Relaxed crystal structures

CuRu2O6 (P321), relaxed in r2SCAN:
{"group": "P321", "cell": {"a": 8.497, "c": 4.313}, "sites": [["Cu", "1a", 0, 0, 0], ["Cu", "2d", "1/3", "2/3", 0.4968], ["Ru", "3e", 0.3476, 0, 0], ["Ru", "3f", 0.6822, 0, 0.5], ["O", "6g", 0.1063, 0.5647, 0.2502], ["O", "6g", 0.1083, 0.2259, 0.2404], ["O", "6g", 0.2154, 0.4383, 0.7398]]}

LiCu2O2 (Pnma), relaxed in r2SCAN:
{"group": "Pnma", "cell": {"a": 5.672, "b": 2.845, "c": 12.394}, "sites": [["Li", "4c", 0.1303, 0.25, 0.0721], ["Cu", "4c", 0.123, 0.25, 0.4018], ["Cu", "4c", 0.1226, 0.25, 0.7564], ["O", "4c", 0.1153, 0.25, 0.6074], ["O", "4c", 0.1354, 0.25, 0.9066]]}

NaCu2O2 (Pnma), relaxed in r2SCAN:
{"group": "Pnma", "cell": {"a": 6.137, "b": 2.929, "c": 13.158}, "sites": [["Na", "4c", 0.154, 0.25, 0.0767], ["Cu", "4c", 0.1057, 0.25, 0.7575], ["Cu", "4c", 0.1405, 0.25, 0.3877], ["O", "4c", 0.0714, 0.25, 0.6193], ["O", "4c", 0.1424, 0.25, 0.8971]]}

Cu2Mn3O8 (C2/m), relaxed in r2SCAN:
{"group": "C2/m", "cell": {"a": 9.614, "b": 5.609, "c": 4.907, "beta": 100.78}, "sites": [["Cu", "4i", 0.2806, 0, 0.9318], ["Mn", "2a", 0, 0, 0], ["Mn", "4h", 0, 0.2593, 0.5], ["O", "4i", 0.1002, 0, 0.3625], ["O", "4i", 0.396, 0, 0.6113], ["O", "8j", 0.1181, 0.2293, 0.8642]]}

Li3Cu2O4 (C2/m), relaxed in r2SCAN:
{"group": "C2/m", "cell": {"a": 9.961, "b": 2.754, "c": 7.176, "beta": 117.81}, "sites": [["Li", "2a", 0, 0, 0], ["Li", "4i", 0.3587, 0, 0.629], ["Cu", "4i", 0.155, 0, 0.7663], ["O", "4i", 0.2588, 0, 0.322], ["O", "4i", 0.4382, 0, 0.1578]]}
